Relaxed structures from a DFT study of these cases:
- interstitial Cl in Al3Hf (I4/mmm)
- off-center Cl on Hf's site in Al3Hf (I4/mmm)
- Cl on Al's site in Al3Hf (I4/mmm)

They can include metastable forms and reference structures, such as a clean host or a free molecule. Learned potentials proposed many of the starting structures, and made any amorphous part.

A periodic cell (Al191ClHf64), relaxed in r2SCAN:
256
Lattice="0 0 17.7043 0 15.692 8.8522 -15.692 0 8.8522" pbc="T T T"
Al -1.961 0.046 2.351
Al -7.85 0.004 4.432
Hf -5.888 1.965 4.429
Hf -1.962 1.975 4.447
Al -3.927 3.927 4.432
Hf -1.962 5.885 4.426
Al -3.93 0.007 4.493
Al -9.811 0 6.64
Al -5.891 0.005 6.648
Al -7.851 1.963 6.641
Al -3.928 1.968 6.648
Al -5.886 3.928 6.641
Al -1.962 3.929 6.642
Al -3.923 5.888 6.64
Al 0 5.888 6.64
Al -1.962 7.85 6.637
Al -1.962 0.006 6.653
Hf -7.85 0.001 8.852
Hf -3.925 0.002 8.852
Al -13.762 1.93 8.852
Al -9.816 1.958 8.852
Al -5.887 1.964 8.852
Al -1.962 1.965 8.852
Hf -11.78 3.912 8.852
Hf -7.847 3.924 8.852
Hf -3.924 3.927 8.852
Hf 0.001 3.927 8.852
Al -9.808 5.885 8.852
Al -5.881 5.893 8.852
Al -1.962 5.892 8.852
Hf -7.835 7.857 8.852
Hf -3.917 7.861 8.852
Hf -0.006 7.861 8.852
Al -5.853 9.839 8.852
Al -1.962 9.822 8.852
Hf -3.812 11.88 8.852
Hf -0.111 11.88 8.852
Cl -1.961 13.731 8.852
Hf -0.111 15.581 8.852
Al -13.733 0.003 11.074
Al -9.811 0 11.064
Al -5.891 0.005 11.056
Al -1.962 0.006 11.051
Al -15.689 1.959 11.074
Al -11.775 1.958 11.064
Al -7.851 1.963 11.063
Al -3.928 1.968 11.056
Al -13.734 3.917 11.064
Al -9.809 3.923 11.062
Al -5.886 3.928 11.063
Al -1.961 3.929 11.062
Al -11.769 5.883 11.062
Al -7.846 5.886 11.062
Al -3.923 5.888 11.064
Al 0 5.888 11.064
Al -9.806 7.846 11.062
Al -1.962 7.85 11.067
Al -5.881 7.852 11.064
Al -7.84 9.811 11.064
Al -3.926 9.81 11.074
Al -5.882 11.766 11.074
Al -1.962 11.723 11.203
Al -3.969 13.731 11.203
Al -3.93 0.007 13.212
Al -15.685 0.007 13.345
Al -11.765 0.004 13.284
Al -7.85 0.004 13.272
Hf -13.727 1.965 13.282
Hf -9.808 1.963 13.278
Hf -5.888 1.965 13.275
Hf -1.962 1.975 13.258
Al -15.688 3.927 13.284
Al -11.767 3.925 13.281
Al -7.848 3.925 13.275
Al -3.927 3.927 13.272
Hf -13.729 5.885 13.278
Hf -9.808 5.885 13.278
Hf -5.886 5.885 13.278
Hf -1.962 5.885 13.278
Al -15.688 7.842 13.272
Al -11.767 7.844 13.275
Al -7.848 7.844 13.281
Al -3.927 7.842 13.284
Hf -13.727 9.804 13.275
Hf -9.808 9.806 13.278
Hf -5.888 9.804 13.282
Hf -1.962 9.794 13.299
Al -11.765 11.765 13.272
Al -7.85 11.765 13.284
Al -3.93 11.762 13.345
Hf -9.808 13.731 13.278
Hf -5.898 13.731 13.299
Hf -1.962 13.731 13.3
Al -1.962 0.046 15.353
Al -13.724 0.005 15.5
Al -9.804 0 15.492
Al -5.882 0.003 15.482
Al -15.687 1.968 15.5
Al -11.764 1.963 15.493
Al -7.84 1.958 15.493
Al -3.926 1.959 15.482
Al -13.729 3.928 15.493
Al -9.806 3.923 15.495
Al -5.881 3.917 15.493
Al -1.962 3.919 15.489
Al -11.769 5.886 15.495
Al -7.846 5.883 15.495
Al -3.923 5.881 15.492
Al 0 5.881 15.492
Al -9.809 7.846 15.495
Al -5.886 7.841 15.493
Al -1.962 7.84 15.495
Al -13.734 7.852 15.493
Al -15.689 9.81 15.482
Al -11.775 9.811 15.493
Al -7.851 9.806 15.493
Al -3.928 9.801 15.5
Al -13.733 11.766 15.482
Al -9.811 11.769 15.492
Al -5.891 11.764 15.5
Al -1.962 11.763 15.505
Al -11.773 13.731 15.489
Al -7.852 13.731 15.495
Al -3.929 13.731 15.505
Hf -15.69 0.002 17.704
Hf -11.765 0.001 17.704
Al -5.853 1.93 17.704
Al -1.961 1.947 17.704
Al -13.728 1.964 17.704
Al -9.799 1.958 17.704
Hf -11.768 3.924 17.704
Hf -7.835 3.912 17.704
Hf -3.917 3.908 17.704
Hf -0.006 3.908 17.704
Al -13.734 5.893 17.704
Al -9.808 5.885 17.704
Al -5.881 5.876 17.704
Al -1.961 5.877 17.704
Hf -7.847 7.845 17.704
Hf -3.924 7.842 17.704
Hf 0.001 7.842 17.704
Hf -11.78 7.857 17.704
Al -13.762 9.839 17.704
Al -9.816 9.811 17.704
Al -5.887 9.805 17.704
Al -1.961 9.804 17.704
Hf -11.784 11.775 17.704
Hf -7.85 11.768 17.704
Hf -3.925 11.767 17.704
Al -13.745 13.731 17.704
Al -9.815 13.731 17.704
Al -5.888 13.731 17.704
Al -1.961 13.731 17.704
Hf -11.784 15.686 17.704
Al -13.724 0.005 19.908
Al -9.804 0 19.916
Al -5.882 0.003 19.927
Al -15.687 1.968 19.908
Al -11.764 1.963 19.916
Al -7.84 1.958 19.916
Al -3.926 1.959 19.927
Al -13.729 3.928 19.916
Al -9.806 3.923 19.914
Al -5.881 3.917 19.916
Al -1.961 3.919 19.919
Al -11.769 5.886 19.914
Al -7.846 5.883 19.914
Al -3.923 5.881 19.916
Al 0 5.881 19.916
Al -9.809 7.846 19.914
Al -5.886 7.841 19.916
Al -1.961 7.84 19.914
Al -13.734 7.852 19.916
Al -15.689 9.81 19.927
Al -11.775 9.811 19.916
Al -7.851 9.806 19.916
Al -3.928 9.801 19.908
Al -13.733 11.766 19.927
Al -9.811 11.769 19.916
Al -5.891 11.764 19.908
Al -1.961 11.763 19.904
Al -11.773 13.731 19.919
Al -7.852 13.731 19.914
Al -3.929 13.731 19.904
Al -15.646 13.731 20.056
Al -15.685 0.007 22.064
Al -11.765 0.004 22.124
Hf -13.727 1.965 22.127
Hf -9.808 1.963 22.13
Al -15.688 3.927 22.124
Al -11.767 3.925 22.127
Al -7.848 3.925 22.134
Hf -13.729 5.885 22.13
Hf -9.808 5.885 22.13
Hf -5.886 5.885 22.13
Al -15.688 7.842 22.136
Al -11.767 7.844 22.134
Al -7.848 7.844 22.127
Al -3.927 7.842 22.124
Hf -13.727 9.804 22.134
Hf -9.808 9.806 22.13
Hf -5.888 9.804 22.127
Hf -1.961 9.794 22.11
Al -11.765 11.765 22.136
Al -7.85 11.765 22.124
Al -3.93 11.762 22.064
Hf -9.808 13.731 22.13
Hf -5.898 13.731 22.11
Hf -1.961 13.731 22.109
Al -15.685 11.762 22.197
Hf -13.717 13.731 22.151
Al -1.961 11.723 24.205
Al -3.969 13.731 24.205
Al -13.733 0.003 24.334
Al -15.689 1.959 24.334
Al -11.775 1.958 24.345
Al -13.734 3.917 24.345
Al -9.809 3.923 24.347
Al -11.769 5.883 24.347
Al -7.846 5.886 24.347
Al -13.729 7.841 24.345
Al -9.806 7.846 24.347
Al -5.881 7.852 24.345
Al -11.764 9.806 24.345
Al -7.84 9.811 24.345
Al -3.926 9.81 24.334
Al -9.804 11.769 24.345
Al -5.882 11.766 24.334
Al -11.763 13.731 24.347
Al -7.842 13.731 24.342
Al -15.687 9.801 24.352
Al -13.724 11.764 24.352
Al -15.686 13.731 24.357
Al -13.734 5.876 26.556
Hf -11.768 7.845 26.556
Al -13.728 9.805 26.556
Al -9.799 9.811 26.556
Hf -15.69 11.767 26.556
Hf -11.765 11.768 26.556
Hf -7.831 11.775 26.556
Al -13.727 13.731 26.556
Al -9.8 13.731 26.556
Al -5.87 13.731 26.556
Hf -3.812 15.581 26.556
Hf -7.831 15.686 26.556
Al -13.729 7.841 28.768
Al -15.687 9.801 28.761
Al -11.764 9.806 28.768
Al -13.724 11.764 28.761
Al -9.804 11.769 28.768
Al -15.686 13.731 28.756
Al -11.763 13.731 28.766
Al -7.842 13.731 28.771
Al -15.685 11.762 30.916
Hf -13.717 13.731 30.962
Al -15.646 13.731 33.057

A periodic cell (Al191ClHf64), relaxed in r2SCAN:
256
Lattice="0 0 17.7043 0 15.692 8.8522 -15.692 0 8.8522" pbc="T T T"
Al -1.956 0.041 2.232
Al 0 1.971 2.211
Al -7.843 0 4.427
Al -3.923 0.004 4.443
Hf -5.885 1.963 4.427
Hf -1.96 1.963 4.427
Al -3.922 3.924 4.427
Al 0 3.927 4.431
Hf -1.961 5.889 4.429
Al 0 7.854 4.441
Al 0 0.006 4.454
Al -5.888 0.001 6.639
Al -1.962 0 6.639
Al -7.846 1.962 6.638
Al -3.925 1.964 6.639
Al 0 1.964 6.642
Al -5.885 3.924 6.639
Al -1.963 3.926 6.639
Al -3.924 5.885 6.64
Al 0 5.885 6.642
Al -1.959 7.854 6.648
Al 0 9.827 6.636
Hf -7.851 -0.001 8.849
Al -1.965 1.961 8.835
Hf 0 11.83 8.794
Hf -11.769 0.014 8.853
Al -13.746 1.958 8.881
Al -9.804 1.968 8.855
Al -5.886 1.96 8.851
Hf -11.77 3.927 8.857
Hf -7.845 3.923 8.852
Hf -3.925 3.923 8.851
Hf 0 3.92 8.853
Al -9.806 5.885 8.855
Al -5.886 5.884 8.855
Al -1.962 5.881 8.851
Hf -7.847 7.846 8.852
Hf -3.922 7.842 8.857
Hf 0 7.839 8.856
Al -5.888 9.801 8.855
Al -1.946 9.811 8.881
Hf -3.923 11.755 8.853
Al -2.032 13.731 9.16
Al 0 2 11.04
Al -13.736 0.041 11.084
Al -9.803 0.009 11.063
Al -11.763 1.969 11.067
Al -7.846 1.965 11.065
Al -3.93 1.968 11.063
Al -13.732 3.93 11.068
Al -9.806 3.926 11.065
Al -5.887 3.925 11.066
Al -1.971 3.927 11.067
Al -11.766 5.884 11.065
Al -7.846 5.885 11.065
Al -3.926 5.885 11.065
Al 0 5.879 11.069
Al -9.805 7.844 11.066
Al -5.886 7.843 11.065
Al -1.96 7.839 11.068
Al -7.846 9.804 11.065
Al -3.929 9.8 11.067
Al 0 9.798 11.063
Al -1.956 11.728 11.084
Al -5.889 11.76 11.063
Al -3.962 13.731 11.091
Al 0 13.731 11.091
Al 0 0.071 12.97
Al -11.769 0.004 13.295
Al -7.849 0 13.279
Hf -13.732 1.963 13.28
Hf -9.807 1.963 13.279
Hf -5.889 1.961 13.273
Hf -1.976 1.961 13.278
Al -11.77 3.924 13.279
Al -7.847 3.924 13.275
Al -3.93 3.926 13.276
Al 0 3.915 13.293
Hf -13.731 5.889 13.281
Hf -9.807 5.883 13.278
Hf -5.885 5.886 13.278
Hf -1.961 5.88 13.281
Al -11.762 7.843 13.276
Al -7.845 7.845 13.275
Al -3.922 7.845 13.279
Al 0 7.842 13.283
Hf -13.716 9.808 13.278
Hf -9.803 9.808 13.273
Hf -5.885 9.806 13.279
Hf -1.96 9.806 13.28
Al -7.843 11.769 13.279
Al -3.923 11.765 13.295
Al 0 11.763 13.306
Hf -9.8 13.731 13.275
Hf -5.882 13.731 13.277
Hf -1.957 13.731 13.271
Al -13.73 0 15.491
Al -9.804 0.001 15.491
Al -2.097 0.135 15.491
Al 0 1.942 15.489
Al -11.767 1.964 15.491
Al -7.846 1.962 15.491
Al -3.973 2.011 15.491
Al -13.729 3.926 15.491
Al -9.807 3.924 15.491
Al -5.898 3.937 15.491
Al -1.959 3.915 15.5
Al -11.768 5.885 15.492
Al -7.846 5.885 15.491
Al -3.924 5.884 15.492
Al 0 5.884 15.494
Al -9.794 7.832 15.491
Al -5.885 7.845 15.491
Al -1.963 7.843 15.491
Al -13.733 7.854 15.5
Al -11.719 9.758 15.491
Al -7.846 9.807 15.491
Al -3.925 9.805 15.491
Al 0 9.805 15.494
Al -13.595 11.634 15.491
Al -9.816 11.771 15.483
Al -5.888 11.768 15.491
Al -1.962 11.769 15.491
Al -11.789 13.731 15.494
Al -7.846 13.731 15.489
Al -3.925 13.731 15.489
Al 0 13.731 15.491
Al -9.816 15.69 15.483
Hf -7.841 -0.001 17.701
Hf -3.923 0.014 17.705
Al -13.727 1.961 17.688
Al -9.806 1.96 17.703
Al -5.888 1.968 17.707
Al -1.946 1.958 17.733
Hf -11.767 3.923 17.704
Hf -7.847 3.923 17.704
Hf -3.922 3.927 17.709
Hf 0 3.93 17.708
Al -13.73 5.881 17.703
Al -9.806 5.884 17.707
Al -5.886 5.885 17.707
Al -1.962 5.888 17.703
Hf -11.77 7.842 17.709
Hf -7.845 7.846 17.704
Hf -3.925 7.846 17.704
Hf 0 7.849 17.705
Al -13.746 9.811 17.733
Al -9.804 9.801 17.707
Al -5.886 9.809 17.703
Al -1.965 9.808 17.688
Hf -11.769 11.755 17.705
Hf -7.851 11.77 17.701
Hf -3.924 11.771 17.703
Hf 0 11.774 17.712
Al -9.815 13.731 17.69
Al -5.889 13.731 17.699
Al -1.967 13.731 17.677
Hf -3.924 15.69 17.703
Hf 0 15.687 17.712
Al -13.66 13.731 18.013
Al -5.889 0.009 19.915
Al -11.762 1.968 19.916
Al -7.846 1.965 19.917
Al -3.929 1.969 19.919
Al -13.721 3.927 19.919
Al -9.805 3.925 19.918
Al -5.886 3.926 19.917
Al -1.96 3.93 19.92
Al -11.766 5.885 19.918
Al -7.846 5.885 19.917
Al -3.926 5.884 19.918
Al 0 5.89 19.921
Al -13.732 7.839 19.92
Al -9.806 7.843 19.917
Al -5.887 7.844 19.918
Al -1.971 7.842 19.919
Al -11.763 9.8 19.919
Al -7.846 9.804 19.917
Al -3.93 9.801 19.916
Al 0 9.769 19.892
Al -13.736 11.728 19.936
Al -9.803 11.76 19.915
Al -5.892 11.771 19.915
Al -2.003 11.774 19.898
Al -11.73 13.731 19.943
Al -7.852 13.731 19.914
Al -3.932 13.731 19.92
Al 0 13.731 19.892
Al -5.892 15.69 19.915
Al -2.003 15.687 19.898
Al 0 11.698 21.822
Hf -13.716 1.961 22.13
Hf -9.803 1.961 22.126
Al -11.762 3.926 22.128
Al -7.845 3.924 22.127
Hf -13.731 5.88 22.134
Hf -9.807 5.886 22.13
Hf -5.885 5.883 22.13
Al -11.77 7.845 22.132
Al -7.847 7.845 22.127
Al -3.93 7.843 22.128
Hf -13.732 9.806 22.132
Hf -9.807 9.806 22.131
Hf -5.889 9.808 22.126
Hf -1.976 9.808 22.13
Al -11.769 11.765 22.147
Al -7.849 11.769 22.131
Al -3.92 11.785 22.101
Hf -13.735 13.731 22.123
Hf -9.81 13.731 22.129
Hf -5.892 13.731 22.127
Al -3.92 15.676 22.101
Hf -1.901 13.731 22.189
Al -13.595 0.135 24.343
Al -11.719 2.011 24.343
Al -9.794 3.937 24.343
Al -11.768 5.884 24.344
Al -7.846 5.884 24.343
Al -13.729 7.843 24.343
Al -9.807 7.845 24.343
Al -5.898 7.832 24.343
Al -11.767 9.805 24.343
Al -7.846 9.807 24.343
Al -3.973 9.758 24.343
Al -2.097 11.634 24.343
Al -13.73 11.769 24.343
Al -9.804 11.768 24.343
Al -5.876 11.771 24.335
Al -11.767 13.731 24.341
Al -7.846 13.731 24.341
Al -3.903 13.731 24.346
Cl 0 13.731 24.343
Al -5.876 15.69 24.335
Al -13.733 3.915 24.352
Al -13.727 9.808 26.54
Al -13.725 13.731 26.529
Al -5.877 13.731 26.542
Hf 0 15.631 26.498
Al -13.73 5.888 26.556
Hf -11.767 7.846 26.556
Al -9.806 9.809 26.555
Hf -11.768 11.771 26.555
Hf -7.841 11.77 26.553
Al -9.803 13.731 26.552
Hf -11.768 15.69 26.555
Al -13.721 7.842 28.771
Al -11.762 9.801 28.768
Al -13.689 11.774 28.75
Al -9.8 11.771 28.767
Al -11.76 13.731 28.772
Al -7.84 13.731 28.766
Al -13.689 15.687 28.75
Al -9.8 15.69 28.767
Al -11.772 11.785 30.953
Hf -13.791 13.731 31.041
Al -11.772 15.676 30.953
